Relaxed structures: IrBiSb

Films of IrBiSb with (100) faces were cut to different thicknesses. Each has the bulk's composition, and bare surfaces. Indices refer to the conventional cell of the ordered crystal (P21/c). The in-plane lattice was held at the bulk's, and all atoms relaxed.

IrBiSb (P21/c), relaxed in r2SCAN:
{"group": "P2_1/c", "cell": {"a": 6.805, "b": 6.715, "c": 6.877, "beta": 114.95}, "sites": [["Bi", "4e", 0.3511, 0.1362, 0.626], ["Ir", "4e", 0.218, 0.5074, 0.7072], ["Sb", "4e", 0.1522, 0.639, 0.3274]]}

IrBiSb (P21/c), relaxed in PBEsol:
{"group": "P2_1/c", "cell": {"a": 6.76, "b": 6.685, "c": 6.847, "beta": 115.36}, "sites": [["Bi", "4e", 0.3511, 0.1375, 0.6239], ["Ir", "4e", 0.217, 0.5067, 0.704], ["Sb", "4e", 0.1526, 0.6401, 0.3246]]}

The (100) surface of IrBiSb (P21/c), 6.1 Å film, relaxed in r2SCAN:
12
Lattice="6.8772 0 0 0 6.715 0 0 0 17.2903" pbc="T T F"
Bi 2.777 4.33 6.568
Bi 6.216 5.743 6.568
Sb 1.429 1.032 7.501
Sb 4.867 2.325 7.501
Ir 0.41 3.452 7.479
Ir 3.848 6.62 7.479
Ir 1.97 0.095 9.812
Ir 5.408 3.263 9.812
Sb 0.95 4.39 9.789
Sb 4.389 5.683 9.789
Bi 6.479 0.972 10.722
Bi 3.041 2.385 10.722

The (100) surface of IrBiSb (P21/c), 6.1 Å film, relaxed in PBEsol:
12
Lattice="6.8472 0 0 0 6.6849 0 0 0 17.2903" pbc="T T F"
Bi 2.757 4.316 6.681
Bi 6.18 5.711 6.681
Sb 1.408 1.028 7.491
Sb 4.831 2.314 7.491
Ir 0.383 3.412 7.482
Ir 3.807 6.615 7.482
Ir 1.986 0.07 9.808
Ir 5.409 3.273 9.808
Sb 0.961 4.371 9.799
Sb 4.385 5.657 9.799
Bi 6.459 0.974 10.609
Bi 3.036 2.369 10.609

The (100) surface of IrBiSb (P21/c), 12.2 Å film, relaxed in r2SCAN:
24
Lattice="6.8772 0 0 0 6.715 0 0 0 23.3994" pbc="T T F"
Bi 2.718 4.298 6.509
Bi 6.157 5.775 6.509
Ir 0.344 3.371 7.392
Ir 3.782 6.702 7.392
Sb 1.346 0.944 7.583
Sb 4.785 2.413 7.583
Sb 1.145 4.312 9.596
Sb 4.583 5.761 9.596
Ir 5.574 3.386 9.944
Ir 2.135 6.686 9.944
Bi 6.537 0.916 10.789
Bi 3.098 2.442 10.789
Bi 5.628 4.273 12.61
Bi 2.19 5.799 12.61
Ir 6.591 0.029 13.455
Ir 3.153 3.329 13.455
Sb 4.143 0.954 13.803
Sb 0.705 2.403 13.803
Sb 3.942 4.302 15.817
Sb 0.503 5.771 15.817
Ir 4.945 0.014 16.007
Ir 1.506 3.344 16.007
Bi 2.57 0.94 16.891
Bi 6.009 2.417 16.891

The (100) surface of IrBiSb (P21/c), 12.2 Å film, relaxed in PBEsol:
24
Lattice="6.8472 0 0 0 6.6849 0 0 0 23.3994" pbc="T T F"
Bi 2.661 4.293 6.587
Bi 6.084 5.735 6.587
Ir 0.293 3.352 7.431
Ir 3.717 6.675 7.431
Sb 1.299 0.949 7.613
Sb 4.723 2.394 7.613
Sb 1.139 4.294 9.625
Sb 4.563 5.733 9.625
Ir 5.549 3.366 9.955
Ir 2.125 6.662 9.955
Bi 6.513 0.919 10.799
Bi 3.089 2.424 10.799
Bi 5.599 4.261 12.601
Bi 2.175 5.766 12.601
Ir 6.564 0.023 13.444
Ir 3.14 3.319 13.444
Sb 4.126 0.952 13.774
Sb 0.702 2.391 13.774
Sb 3.966 4.291 15.787
Sb 0.542 5.737 15.787
Ir 4.972 0.01 15.969
Ir 1.548 3.333 15.969
Bi 2.604 0.951 16.813
Bi 6.028 2.392 16.813

The (100) surface of IrBiSb (P21/c), 18.3 Å film, relaxed in r2SCAN:
36
Lattice="6.8772 0 0 0 6.715 0 0 0 29.5085" pbc="T T F"
Bi 2.736 4.295 6.463
Bi 6.174 5.778 6.463
Ir 0.363 3.369 7.361
Ir 3.802 6.703 7.361
Sb 1.363 0.94 7.552
Sb 4.802 2.418 7.552
Sb 1.167 4.309 9.561
Sb 4.605 5.764 9.561
Ir 5.592 3.389 9.916
Ir 2.154 6.684 9.916
Bi 6.556 0.923 10.756
Bi 3.117 2.435 10.756
Bi 5.676 4.26 12.583
Bi 2.238 5.812 12.583
Ir 6.616 0.048 13.408
Ir 3.178 3.31 13.408
Sb 4.195 0.937 13.817
Sb 0.757 2.421 13.817
Sb 4.001 4.294 15.692
Sb 0.563 5.778 15.692
Ir 1.581 3.405 16.101
Ir 5.019 6.667 16.101
Bi 2.521 0.903 16.925
Bi 5.959 2.455 16.925
Bi 1.641 4.281 18.752
Bi 5.08 5.792 18.752
Ir 2.605 0.031 19.593
Ir 6.043 3.327 19.593
Sb 0.153 0.951 19.948
Sb 3.592 2.406 19.948
Sb 6.834 4.297 21.957
Sb 3.395 5.775 21.957
Ir 0.956 0.012 22.148
Ir 4.395 3.346 22.148
Bi 5.461 0.937 23.046
Bi 2.023 2.421 23.046

The (100) surface of IrBiSb (P21/c), 18.3 Å film, relaxed in PBEsol:
36
Lattice="6.8472 0 0 0 6.6849 0 0 0 29.5085" pbc="T T F"
Bi 2.653 4.29 6.563
Bi 6.076 5.737 6.563
Ir 0.287 3.352 7.426
Ir 3.71 6.676 7.426
Sb 1.288 0.943 7.613
Sb 4.712 2.4 7.613
Sb 1.139 4.29 9.616
Sb 4.562 5.737 9.616
Ir 5.544 3.369 9.955
Ir 2.12 6.659 9.955
Bi 6.509 0.928 10.794
Bi 3.085 2.415 10.794
Bi 5.625 4.249 12.602
Bi 2.201 5.779 12.602
Ir 6.564 0.042 13.425
Ir 3.14 3.301 13.425
Sb 4.153 0.938 13.823
Sb 0.729 2.405 13.823
Sb 4.008 4.28 15.686
Sb 0.585 5.747 15.686
Ir 1.598 3.385 16.083
Ir 5.021 6.643 16.083
Bi 2.536 0.906 16.906
Bi 5.96 2.436 16.906
Bi 1.652 4.27 18.714
Bi 5.076 5.757 18.714
Ir 2.617 0.027 19.554
Ir 6.041 3.316 19.554
Sb 0.175 0.948 19.892
Sb 3.599 2.395 19.892
Sb 0.026 4.286 21.896
Sb 3.449 5.742 21.896
Ir 1.027 0.009 22.083
Ir 4.451 3.333 22.083
Bi 5.508 0.948 22.945
Bi 2.085 2.395 22.945
